Relaxed surfaces of ZrMo2 (Fd-3m)

Miller indices refer to the conventional cell with roughly a = 7.6 Å. A slab's termination, or an adsorbate's site, needn't be the most stable one. Unless it was free, the lattice is the bulk crystal's, which may come from another functional.

A (311) slab with CO added as an adsorbate (1 C, 32 Mo, 1 O and 16 Zr atoms), relaxed in r2SCAN with the first 33 atoms held:
50
Lattice="9.3042 0 0 3.1014 10.2861 0 0 0 24.1621" pbc="T T F"
Mo 5.365 5.38 6.497
Zr 8.608 1.646 7.217
Zr 10.126 6.74 7.195
Mo 2.275 2.013 7.486
Mo 3.12 4.671 7.482
Mo 7.622 4.722 7.455
Mo 3.932 7.189 7.453
Mo 4.649 9.998 7.454
Mo 9.356 9.813 7.59
Zr 5.417 2.642 7.779
Zr 6.931 7.666 7.768
Mo 10.074 3.983 8.478
Mo 11.727 9.091 8.477
Zr 3.862 0.242 9.413
Zr 5.405 5.378 9.46
Mo 9.325 8.399 9.639
Mo 6.998 0.71 9.652
Mo 3.091 3.253 9.729
Mo 7.762 3.271 9.666
Mo 8.546 5.841 9.663
Mo 4.668 8.431 9.72
Zr 0.782 1.17 10.004
Zr 2.329 6.31 9.974
Mo 5.426 2.585 10.849
Mo 6.979 7.701 10.813
Zr 10.077 3.976 11.688
Zr 11.623 9.116 11.658
Mo 7.737 1.855 11.942
Mo 9.314 7.033 11.933
Mo 3.08 1.887 12.023
Mo 3.86 4.445 12
Mo 4.644 7.015 11.996
Mo 5.407 9.576 12.01
Zr 8.547 10.069 12.123
Zr 6.998 4.913 12.232
Mo 0.735 1.166 13.198
Mo 2.316 6.282 13.182
Zr 5.466 2.503 13.943
Zr 7.079 7.765 13.984
Mo 7.513 0.333 14.177
Mo 3.255 0.494 14.188
Mo 8.566 3.016 14.162
Mo 4.798 5.606 14.194
Mo 9.241 5.553 14.21
Mo 10.148 8.207 14.169
Zr 3.762 8.654 14.433
Zr 2.309 3.45 14.483
C 5.381 0.25 14.59
Mo 7.049 5.017 15.125
O 7.776 9.485 15.191

A (311) slab with CO added as an adsorbate (1 C, 32 Mo, 1 O and 16 Zr atoms), relaxed in r2SCAN with the first 33 atoms held:
50
Lattice="9.3042 0 0 3.1014 10.2861 0 0 0 24.1621" pbc="T T F"
Mo 5.365 5.38 6.497
Zr 8.608 1.646 7.217
Zr 10.126 6.74 7.195
Mo 2.275 2.013 7.486
Mo 3.12 4.671 7.482
Mo 7.622 4.722 7.455
Mo 3.932 7.189 7.453
Mo 4.649 9.998 7.454
Mo 9.356 9.813 7.59
Zr 5.417 2.642 7.779
Zr 6.931 7.666 7.768
Mo 10.074 3.983 8.478
Mo 11.727 9.091 8.477
Zr 3.862 0.242 9.413
Zr 5.405 5.378 9.46
Mo 9.325 8.399 9.639
Mo 6.998 0.71 9.652
Mo 3.091 3.253 9.729
Mo 7.762 3.271 9.666
Mo 8.546 5.841 9.663
Mo 4.668 8.431 9.72
Zr 0.782 1.17 10.004
Zr 2.329 6.31 9.974
Mo 5.426 2.585 10.849
Mo 6.979 7.701 10.813
Zr 10.077 3.976 11.688
Zr 11.623 9.116 11.658
Mo 7.737 1.855 11.942
Mo 9.314 7.033 11.933
Mo 3.08 1.887 12.023
Mo 3.86 4.445 12
Mo 4.644 7.015 11.996
Mo 5.407 9.576 12.01
Zr 8.538 10.017 12.128
Zr 6.991 4.906 12.229
Mo 0.743 1.196 13.194
Mo 2.329 6.324 13.189
Zr 7.037 7.733 13.932
Zr 5.489 2.489 13.995
Mo 3.21 0.347 14.179
Mo 7.827 0.376 14.176
Mo 8.495 3.143 14.219
Mo 4.776 5.541 14.205
Mo 9.358 5.63 14.151
Mo 9.949 8.411 14.172
Zr 2.301 3.57 14.475
Zr 3.833 8.677 14.45
C 8.211 9.637 14.586
O 5.123 0.637 15.149
Mo 6.986 4.813 15.135

A (311) slab (32 Mo and 16 Zr atoms), relaxed in r2SCAN with the first 33 atoms held:
48
Lattice="9.3042 0 0 3.1014 10.2861 0 0 0 24.1621" pbc="T T F"
Mo 5.365 5.38 6.497
Zr 8.608 1.646 7.217
Zr 10.126 6.74 7.195
Mo 2.275 2.013 7.486
Mo 3.12 4.671 7.482
Mo 7.622 4.722 7.455
Mo 3.932 7.189 7.453
Mo 4.649 9.998 7.454
Mo 9.356 9.813 7.59
Zr 5.417 2.642 7.779
Zr 6.931 7.666 7.768
Mo 10.074 3.983 8.478
Mo 11.727 9.091 8.477
Zr 3.862 0.242 9.413
Zr 5.405 5.378 9.46
Mo 9.325 8.399 9.639
Mo 6.998 0.71 9.652
Mo 3.091 3.253 9.729
Mo 7.762 3.271 9.666
Mo 8.546 5.841 9.663
Mo 4.668 8.431 9.72
Zr 0.782 1.17 10.004
Zr 2.329 6.31 9.974
Mo 5.426 2.585 10.849
Mo 6.979 7.701 10.813
Zr 10.077 3.976 11.688
Zr 11.623 9.116 11.658
Mo 7.737 1.855 11.942
Mo 9.314 7.033 11.933
Mo 3.08 1.887 12.023
Mo 3.86 4.445 12
Mo 4.644 7.015 11.996
Mo 5.407 9.576 12.01
Zr 7 4.908 12.201
Zr 8.544 10.044 12.25
Mo 0.684 1.194 13.183
Mo 2.33 6.3 13.189
Zr 5.475 2.627 13.894
Zr 6.994 7.644 13.879
Mo 3.056 0.467 14.072
Mo 7.765 0.29 14.204
Mo 8.485 3.092 14.204
Mo 4.792 5.564 14.207
Mo 9.281 5.608 14.185
Mo 10.141 8.271 14.18
Zr 3.807 8.636 14.445
Zr 2.287 3.542 14.471
Mo 7.053 4.913 15.17

A (311) slab (32 Mo and 16 Zr atoms), relaxed in HSE06+D4 with the first 33 atoms held:
48
Lattice="9.3042 0 0 3.1014 10.2861 0 0 0 24.1621" pbc="T T F"
Mo 5.365 5.38 6.497
Zr 8.608 1.646 7.217
Zr 10.126 6.74 7.195
Mo 2.275 2.013 7.486
Mo 3.12 4.671 7.482
Mo 7.622 4.722 7.455
Mo 3.932 7.189 7.453
Mo 4.649 9.998 7.454
Mo 9.356 9.813 7.59
Zr 5.417 2.642 7.779
Zr 6.931 7.666 7.768
Mo 10.074 3.983 8.478
Mo 11.727 9.091 8.477
Zr 3.862 0.242 9.413
Zr 5.405 5.378 9.46
Mo 9.325 8.399 9.639
Mo 6.998 0.71 9.652
Mo 3.091 3.253 9.729
Mo 7.762 3.271 9.666
Mo 8.546 5.841 9.663
Mo 4.668 8.431 9.72
Zr 0.782 1.17 10.004
Zr 2.329 6.31 9.974
Mo 5.426 2.585 10.849
Mo 6.979 7.701 10.813
Zr 10.077 3.976 11.688
Zr 11.623 9.116 11.658
Mo 7.737 1.855 11.942
Mo 9.314 7.033 11.933
Mo 3.08 1.887 12.023
Mo 3.86 4.445 12
Mo 4.644 7.015 11.996
Mo 5.407 9.576 12.01
Zr 6.996 4.907 12.167
Zr 8.544 10.045 12.224
Mo 0.674 1.19 13.147
Mo 2.334 6.307 13.139
Zr 6.985 7.639 13.848
Zr 5.48 2.602 13.852
Mo 3.036 0.463 14.014
Mo 4.768 5.555 14.118
Mo 9.301 5.612 14.094
Mo 10.14 8.269 14.122
Mo 7.806 0.257 14.161
Mo 8.452 3.129 14.18
Zr 2.291 3.542 14.425
Zr 3.806 8.64 14.418
Mo 7.078 4.831 15.105

A (311) slab with CO added as an adsorbate (1 C, 32 Mo, 1 O and 16 Zr atoms), relaxed in HSE06+D4 with the first 33 atoms held:
50
Lattice="9.3042 0 0 3.1014 10.2861 0 0 0 24.1621" pbc="T T F"
Mo 5.365 5.38 6.497
Zr 8.608 1.646 7.217
Zr 10.126 6.74 7.195
Mo 2.275 2.013 7.486
Mo 3.12 4.671 7.482
Mo 7.622 4.722 7.455
Mo 3.932 7.189 7.453
Mo 4.649 9.998 7.454
Mo 9.356 9.813 7.59
Zr 5.417 2.642 7.779
Zr 6.931 7.666 7.768
Mo 10.074 3.983 8.478
Mo 11.727 9.091 8.477
Zr 3.862 0.242 9.413
Zr 5.405 5.378 9.46
Mo 9.325 8.399 9.639
Mo 6.998 0.71 9.652
Mo 3.091 3.253 9.729
Mo 7.762 3.271 9.666
Mo 8.546 5.841 9.663
Mo 4.668 8.431 9.72
Zr 0.782 1.17 10.004
Zr 2.329 6.31 9.974
Mo 5.426 2.585 10.849
Mo 6.979 7.701 10.813
Zr 10.077 3.976 11.688
Zr 11.623 9.116 11.658
Mo 7.737 1.855 11.942
Mo 9.314 7.033 11.933
Mo 3.08 1.887 12.023
Mo 3.86 4.445 12
Mo 4.644 7.015 11.996
Mo 5.407 9.576 12.01
Zr 8.559 10.072 12.091
Zr 6.996 4.919 12.203
Mo 0.736 1.161 13.148
Mo 2.304 6.281 13.128
Zr 5.479 2.501 13.904
Zr 7.095 7.768 13.938
Mo 7.51 0.317 14.108
Mo 3.278 0.508 14.136
Mo 8.587 3.029 14.074
Mo 4.799 5.628 14.122
Mo 10.2 8.163 14.098
Mo 9.176 5.515 14.199
Zr 2.303 3.456 14.446
Zr 3.754 8.629 14.404
C 5.389 0.272 14.522
Mo 7.055 5.067 15.082
O 7.797 9.491 15.099

A (311) slab with H2O added as an adsorbate (2 H, 32 Mo, 1 O and 16 Zr atoms), relaxed in r2SCAN with the first 25 atoms held:
51
Lattice="9.3042 0 0 3.1014 10.2861 0 0 0 24.1621" pbc="T T F"
Mo 5.365 5.38 6.497
Zr 8.608 1.646 7.217
Zr 10.126 6.74 7.195
Mo 2.275 2.013 7.486
Mo 3.12 4.671 7.482
Mo 7.622 4.722 7.455
Mo 3.932 7.189 7.453
Mo 4.649 9.998 7.454
Mo 9.356 9.813 7.59
Zr 5.417 2.642 7.779
Zr 6.931 7.666 7.768
Mo 10.074 3.983 8.478
Mo 11.727 9.091 8.477
Zr 3.862 0.242 9.413
Zr 5.405 5.378 9.46
Mo 9.325 8.399 9.639
Mo 6.998 0.71 9.652
Mo 3.091 3.253 9.729
Mo 7.762 3.271 9.666
Mo 8.546 5.841 9.663
Mo 4.668 8.431 9.72
Zr 0.782 1.17 10.004
Zr 2.329 6.31 9.974
Mo 5.426 2.585 10.849
Mo 6.979 7.701 10.813
Zr 10.081 3.978 11.687
Zr 11.622 9.116 11.67
Mo 7.735 1.858 11.939
Mo 9.313 7.033 11.933
Mo 3.079 1.884 12.028
Mo 3.863 4.445 11.997
Mo 4.641 7.019 11.999
Mo 5.405 9.574 12.011
Zr 7.004 4.905 12.199
Zr 8.543 10.047 12.243
Mo 0.672 1.194 13.19
Mo 2.336 6.299 13.191
Zr 5.479 2.619 13.896
Zr 6.985 7.638 13.877
Mo 3.047 0.461 14.068
Mo 7.76 0.29 14.21
Mo 8.481 3.098 14.21
Mo 4.792 5.544 14.202
Mo 9.288 5.612 14.186
Mo 10.107 8.265 14.163
Zr 2.293 3.536 14.462
Zr 3.781 8.636 14.522
Mo 7.051 4.914 15.169
H 4.71 7.335 16.676
O 3.984 7.99 16.736
H 3.188 7.466 16.923

A (311) slab with NH3 added as an adsorbate (3 H, 32 Mo, 1 N and 16 Zr atoms), relaxed in r2SCAN with the first 25 atoms held:
52
Lattice="9.3042 0 0 3.1014 10.2861 0 0 0 24.1621" pbc="T T F"
Mo 5.365 5.38 6.497
Zr 8.608 1.646 7.217
Zr 10.126 6.74 7.195
Mo 2.275 2.013 7.486
Mo 3.12 4.671 7.482
Mo 7.622 4.722 7.455
Mo 3.932 7.189 7.453
Mo 4.649 9.998 7.454
Mo 9.356 9.813 7.59
Zr 5.417 2.642 7.779
Zr 6.931 7.666 7.768
Mo 10.074 3.983 8.478
Mo 11.727 9.091 8.477
Zr 3.862 0.242 9.413
Zr 5.405 5.378 9.46
Mo 9.325 8.399 9.639
Mo 6.998 0.71 9.652
Mo 3.091 3.253 9.729
Mo 7.762 3.271 9.666
Mo 8.546 5.841 9.663
Mo 4.668 8.431 9.72
Zr 0.782 1.17 10.004
Zr 2.329 6.31 9.974
Mo 5.426 2.585 10.849
Mo 6.979 7.701 10.813
Zr 10.074 3.978 11.696
Zr 11.624 9.114 11.658
Mo 7.735 1.857 11.941
Mo 9.314 7.034 11.933
Mo 3.08 1.887 12.022
Mo 3.857 4.445 12.004
Mo 4.641 7.014 11.99
Mo 5.408 9.58 12.009
Zr 6.998 4.909 12.2
Zr 8.543 10.044 12.246
Mo 0.675 1.195 13.194
Mo 2.329 6.299 13.198
Zr 5.472 2.625 13.893
Zr 6.987 7.65 13.879
Mo 3.057 0.478 14.068
Mo 7.748 0.283 14.207
Mo 8.475 3.088 14.208
Mo 4.779 5.564 14.206
Mo 9.27 5.614 14.18
Mo 10.126 8.273 14.177
Zr 3.805 8.636 14.432
Zr 2.262 3.542 14.548
Mo 7.04 4.924 15.16
N 2.358 3.617 16.916
H 2.174 4.581 17.185
H 1.639 3.033 17.333
H 3.258 3.35 17.3

A (110) slab (16 Mo and 8 Zr atoms), relaxed in r2SCAN with the first 12 atoms held:
24
Lattice="5.3718 0 0 0 7.5968 0 0 0 24.4006" pbc="T T F"
Zr 1.343 0.987 6.396
Mo 0 3.798 6.398
Mo 2.686 3.798 6.398
Zr 4.029 6.61 6.396
Mo 4.029 1.923 7.562
Mo 1.343 5.674 7.562
Mo 0 0 8.936
Mo 2.686 0 8.936
Zr 1.343 2.849 8.936
Zr 4.029 4.748 8.936
Mo 4.029 1.899 10.279
Mo 1.343 5.698 10.279
Zr 1.343 0.941 11.627
Mo 0 3.798 11.581
Mo 2.686 3.798 11.581
Zr 4.029 6.656 11.627
Mo 4.029 1.915 12.957
Mo 1.343 5.682 12.957
Zr 1.343 2.85 14.244
Zr 4.029 4.747 14.244
Mo 0 0 14.341
Mo 2.686 0 14.341
Mo 4.029 1.936 15.38
Mo 1.343 5.661 15.38

A (110) slab with H2O added as an adsorbate (2 H, 32 Mo, 1 O and 16 Zr atoms), relaxed in r2SCAN with the first 24 atoms held:
51
Lattice="5.3718 7.5968 0 -5.3718 7.5968 0 0 0 24.4006" pbc="T T F"
Mo -1.343 1.929 6.505
Mo 1.343 5.667 6.505
Mo -1.343 9.526 6.505
Mo 1.343 13.264 6.505
Mo 0 0 7.554
Zr 1.343 2.851 7.637
Zr -1.343 4.746 7.637
Mo -2.686 7.597 7.554
Mo 0 7.597 7.554
Mo 2.686 7.597 7.554
Zr 1.343 10.447 7.637
Zr -1.343 12.343 7.637
Mo -1.343 1.899 8.936
Mo -4.029 5.698 8.936
Mo 1.343 5.698 8.936
Mo -1.343 9.496 8.936
Mo -2.686 3.798 10.279
Mo 0 3.798 10.279
Mo 2.686 3.798 10.279
Zr -1.343 6.647 10.279
Zr 4.029 6.647 10.279
Zr -4.029 8.546 10.279
Zr 1.343 8.546 10.279
Mo 0 11.395 10.279
Mo -4.026 5.702 11.593
Mo 1.338 5.708 11.595
Mo -1.341 9.482 11.608
Mo 4.026 9.473 11.577
Zr -1.343 12.314 12.946
Mo 0.007 15.163 12.948
Zr 1.33 2.861 12.953
Zr -1.342 4.735 12.954
Mo -2.68 7.605 12.987
Mo -0.012 7.608 12.993
Mo 2.672 7.572 12.952
Zr 1.352 10.46 12.965
Mo 1.322 5.663 14.336
Mo 4.031 9.443 14.264
Mo 1.355 13.268 14.336
Mo -1.345 9.593 14.372
Mo 2.596 3.801 15.44
Zr -1.344 6.625 15.528
Zr 3.983 6.565 15.507
Zr -4.065 8.595 15.46
Zr 1.387 8.586 15.514
Mo 0.113 11.375 15.47
Mo -2.521 3.832 15.576
Mo -0.202 3.837 15.601
H 3.541 8.822 17.177
O 3.042 7.962 17.266
H 2.853 7.771 18.196

A (110) slab with NH3 added as an adsorbate (3 H, 32 Mo, 1 N and 16 Zr atoms), relaxed in r2SCAN with the first 24 atoms held:
52
Lattice="5.3718 7.5968 0 -5.3718 7.5968 0 0 0 24.4006" pbc="T T F"
Mo -1.343 1.929 6.505
Mo 1.343 5.667 6.505
Mo -1.343 9.526 6.505
Mo 1.343 13.264 6.505
Mo 0 0 7.554
Zr 1.343 2.851 7.637
Zr -1.343 4.746 7.637
Mo -2.686 7.597 7.554
Mo 0 7.597 7.554
Mo 2.686 7.597 7.554
Zr 1.343 10.447 7.637
Zr -1.343 12.343 7.637
Mo -1.343 1.899 8.936
Mo -4.029 5.698 8.936
Mo 1.343 5.698 8.936
Mo -1.343 9.496 8.936
Mo -2.686 3.798 10.279
Mo 0 3.798 10.279
Mo 2.686 3.798 10.279
Zr -1.343 6.647 10.279
Zr 4.029 6.647 10.279
Zr -4.029 8.546 10.279
Zr 1.343 8.546 10.279
Mo 0 11.395 10.279
Mo -4.032 5.709 11.607
Mo 1.346 5.715 11.586
Mo -1.349 9.491 11.587
Mo 4.034 9.483 11.593
Mo -0.01 7.612 12.935
Zr 1.339 10.473 12.937
Zr 1.344 2.86 12.956
Zr -1.328 4.724 12.955
Mo -5.359 7.582 12.992
Mo -2.69 7.579 12.983
Mo 2.694 7.614 12.952
Zr -1.358 12.328 12.973
Mo -1.324 1.915 14.333
Mo 1.344 5.745 14.299
Mo -1.36 9.512 14.326
Mo 1.338 13.198 14.371
Mo -2.602 3.785 15.449
Zr 1.316 8.627 15.44
Zr -1.295 6.56 15.468
Zr -4.001 8.55 15.515
Mo -0.107 11.41 15.452
Mo 0.181 3.709 15.598
Mo 2.503 3.733 15.59
Zr 3.989 6.596 15.575
N 3.884 6.888 17.947
H 3.894 7.859 18.247
H 3.035 6.449 18.295
H -0.702 14.007 18.382

A (110) slab with NH3 added as an adsorbate (3 H, 32 Mo, 1 N and 16 Zr atoms), relaxed in r2SCAN with the first 24 atoms held:
52
Lattice="5.3718 7.5968 0 -5.3718 7.5968 0 0 0 24.4006" pbc="T T F"
Mo -2.686 3.798 6.398
Mo 0 3.798 6.398
Mo 2.686 3.798 6.398
Zr -1.343 6.61 6.396
Zr 4.029 6.61 6.396
Zr -4.029 8.584 6.396
Zr 1.343 8.584 6.396
Mo 0 11.395 6.398
Mo -1.343 1.923 7.562
Mo 1.343 5.674 7.562
Mo -1.343 9.52 7.562
Mo 1.343 13.271 7.562
Mo 0 0 8.936
Zr 1.343 2.849 8.936
Zr -1.343 4.748 8.936
Mo -2.686 7.597 8.936
Mo 0 7.597 8.936
Mo 2.686 7.597 8.936
Zr 1.343 10.446 8.936
Zr -1.343 12.345 8.936
Mo -1.343 1.899 10.279
Mo -4.029 5.698 10.279
Mo 1.343 5.698 10.279
Mo -1.343 9.496 10.279
Mo -2.683 3.802 11.581
Mo -0.003 3.802 11.581
Mo 2.679 3.815 11.586
Zr -1.343 6.652 11.622
Zr 4.029 6.658 11.631
Zr -4.034 8.54 11.626
Zr 1.348 8.54 11.626
Mo 0.007 11.412 11.586
Mo -1.343 9.521 12.877
Mo -1.343 1.919 12.966
Mo -4.024 5.695 12.971
Mo 1.339 5.694 12.971
Zr -1.343 4.757 14.238
Zr 1.366 2.854 14.252
Mo -2.671 7.646 14.332
Mo -0.014 7.646 14.332
Zr 1.32 10.45 14.253
Zr -1.343 12.326 14.253
Mo 0.004 0.009 14.357
Mo 2.683 7.605 14.356
Mo -1.343 1.954 15.376
Mo 1.353 5.669 15.378
Mo 1.332 13.266 15.378
Mo -1.344 9.54 15.458
N -1.362 9.487 17.733
H -2.173 8.956 18.033
H -0.528 9.011 18.06
H -1.4 10.407 18.157

A (110) slab with NH3 added as an adsorbate (3 H, 32 Mo, 1 N and 16 Zr atoms), relaxed in r2SCAN with the first 24 atoms held:
52
Lattice="5.3718 7.5968 0 -5.3718 7.5968 0 0 0 24.4006" pbc="T T F"
Mo -1.343 1.929 6.505
Mo 1.343 5.667 6.505
Mo -1.343 9.526 6.505
Mo 1.343 13.264 6.505
Mo 0 0 7.554
Zr 1.343 2.851 7.637
Zr -1.343 4.746 7.637
Mo -2.686 7.597 7.554
Mo 0 7.597 7.554
Mo 2.686 7.597 7.554
Zr 1.343 10.447 7.637
Zr -1.343 12.343 7.637
Mo -1.343 1.899 8.936
Mo -4.029 5.698 8.936
Mo 1.343 5.698 8.936
Mo -1.343 9.496 8.936
Mo -2.686 3.798 10.279
Mo 0 3.798 10.279
Mo 2.686 3.798 10.279
Zr -1.343 6.647 10.279
Zr 4.029 6.647 10.279
Zr -4.029 8.546 10.279
Zr 1.343 8.546 10.279
Mo 0 11.395 10.279
Mo -4.025 5.704 11.595
Mo 1.339 5.704 11.594
Mo -1.343 9.485 11.602
Mo 4.029 9.473 11.581
Mo 2.673 7.571 12.948
Mo 0.013 15.168 12.948
Zr 1.33 2.864 12.956
Zr -1.343 4.729 12.957
Mo -2.677 7.603 12.984
Mo -0.009 7.603 12.983
Zr 1.356 10.462 12.955
Zr -1.343 12.314 12.955
Mo 1.332 5.673 14.343
Mo 4.029 9.43 14.287
Mo 1.355 13.269 14.344
Mo -1.343 9.581 14.363
Mo 2.589 3.783 15.446
Mo 0.095 11.383 15.445
Zr -1.343 6.618 15.525
Zr -4.05 8.604 15.465
Zr 1.363 8.607 15.464
Mo -2.505 3.843 15.593
Mo -0.179 3.841 15.592
Zr 4.028 6.582 15.559
N 4.013 6.815 17.936
H 3.188 6.353 18.31
H 4.016 7.779 18.26
H -0.545 13.941 18.325

A (111) slab (16 Mo and 8 Zr atoms), relaxed in r2SCAN:
24
Lattice="5.3718 0 0 0 9.3042 0 0 0 23.7721" pbc="T T F"
Mo 4.029 2.325 7.825
Zr 1.343 3.872 8.25
Zr 4.029 8.518 8.259
Mo 0.019 1.527 9.728
Mo 2.667 1.527 9.728
Mo 4.029 3.953 9.707
Mo 0.029 6.25 9.692
Mo 2.657 6.25 9.692
Mo 1.343 8.44 9.695
Zr 1.343 3.875 11.35
Zr 4.029 8.524 11.343
Mo 1.343 0.773 11.873
Mo 4.029 5.43 11.9
Zr 4.029 2.328 12.422
Zr 1.343 6.983 12.429
Mo 2.705 4.676 14.044
Mo 5.352 4.676 14.044
Mo 1.343 2.25 14.065
Mo 4.029 7.067 14.077
Mo 2.715 9.257 14.08
Mo 5.343 9.257 14.08
Zr 4.029 2.33 15.522
Zr 1.343 6.988 15.513
Mo 1.343 3.878 15.947

A (111) slab with H2O added as an adsorbate (2 H, 32 Mo, 1 O and 16 Zr atoms), relaxed in r2SCAN with the first 26 atoms held:
51
Lattice="5.3718 9.3042 0 -5.3718 9.3042 0 0 0 23.7721" pbc="T T F"
Mo -1.343 2.325 6.575
Mo -1.343 11.629 6.575
Zr 1.343 3.872 7
Zr -1.343 8.518 7.009
Zr 4.029 8.518 7.009
Zr 1.343 13.177 7
Mo -2.715 6.25 8.442
Mo 0.029 6.25 8.442
Mo 2.657 6.25 8.442
Mo -4.029 8.44 8.445
Mo 1.343 8.44 8.445
Mo 0.029 15.554 8.442
Mo 0.019 1.527 8.478
Mo -1.343 3.953 8.457
Mo -2.705 10.831 8.478
Mo 0.019 10.831 8.478
Mo 2.667 10.831 8.478
Mo -1.343 13.257 8.457
Zr 1.343 3.875 10.1
Zr -1.343 8.524 10.093
Zr 4.029 8.524 10.093
Zr 1.343 13.179 10.1
Mo -1.343 5.43 10.65
Mo -4.029 10.077 10.623
Mo 1.343 10.077 10.623
Mo -1.343 14.734 10.65
Zr -1.34 2.329 11.168
Zr -4.03 6.983 11.179
Zr 1.344 6.985 11.183
Zr -1.343 11.632 11.168
Mo -2.662 4.669 12.789
Mo -0.011 4.679 12.796
Mo -1.352 7.063 12.839
Mo 4.034 7.059 12.835
Mo -2.65 9.248 12.824
Mo -0.019 9.252 12.835
Mo 5.333 9.266 12.815
Mo -4.024 11.544 12.828
Mo 1.343 11.553 12.802
Mo -2.67 13.975 12.798
Mo -0.022 13.974 12.794
Mo 2.714 9.255 12.853
Zr -1.355 2.355 14.264
Zr 1.345 6.979 14.268
Zr -1.333 11.625 14.269
Zr 1.324 16.307 14.316
Mo 1.344 3.861 14.704
Mo 1.345 13.203 14.692
H -4.175 9.269 15.658
H -0.144 17.88 15.887
O -4.559 8.453 16.058

A (111) slab with NH3 added as an adsorbate (3 H, 32 Mo, 1 N and 16 Zr atoms), relaxed in r2SCAN with the first 26 atoms held:
52
Lattice="5.3718 9.3042 0 -5.3718 9.3042 0 0 0 23.7721" pbc="T T F"
Mo -1.343 2.325 6.575
Mo -1.343 11.629 6.575
Zr 1.343 3.872 7
Zr -1.343 8.518 7.009
Zr 4.029 8.518 7.009
Zr 1.343 13.177 7
Mo -2.715 6.25 8.442
Mo 0.029 6.25 8.442
Mo 2.657 6.25 8.442
Mo -4.029 8.44 8.445
Mo 1.343 8.44 8.445
Mo 0.029 15.554 8.442
Mo 0.019 1.527 8.478
Mo -1.343 3.953 8.457
Mo -2.705 10.831 8.478
Mo 0.019 10.831 8.478
Mo 2.667 10.831 8.478
Mo -1.343 13.257 8.457
Zr 1.343 3.875 10.1
Zr -1.343 8.524 10.093
Zr 4.029 8.524 10.093
Zr 1.343 13.179 10.1
Mo -1.343 5.43 10.65
Mo -4.029 10.077 10.623
Mo 1.343 10.077 10.623
Mo -1.343 14.734 10.65
Zr -1.342 2.328 11.167
Zr -4.029 6.986 11.178
Zr 1.343 6.984 11.18
Zr -1.345 11.632 11.167
Mo -2.663 4.672 12.793
Mo -0.015 4.675 12.793
Mo 2.701 4.676 12.793
Mo -1.345 7.065 12.835
Mo 4.033 7.065 12.836
Mo -2.653 9.255 12.831
Mo -0.025 9.256 12.841
Mo 2.712 9.255 12.839
Mo 5.34 9.254 12.831
Mo -4.03 11.546 12.819
Mo 1.342 11.553 12.804
Mo -0.023 13.977 12.793
Zr -1.349 2.338 14.264
Zr -4.022 7.012 14.308
Zr 1.345 6.981 14.262
Zr -1.337 11.646 14.264
Mo 1.343 3.865 14.699
Mo 1.344 13.194 14.691
H -3.984 9.065 16.1
N -3.943 8.096 16.425
H -3.071 7.982 16.933
H 0.657 17.251 17.066
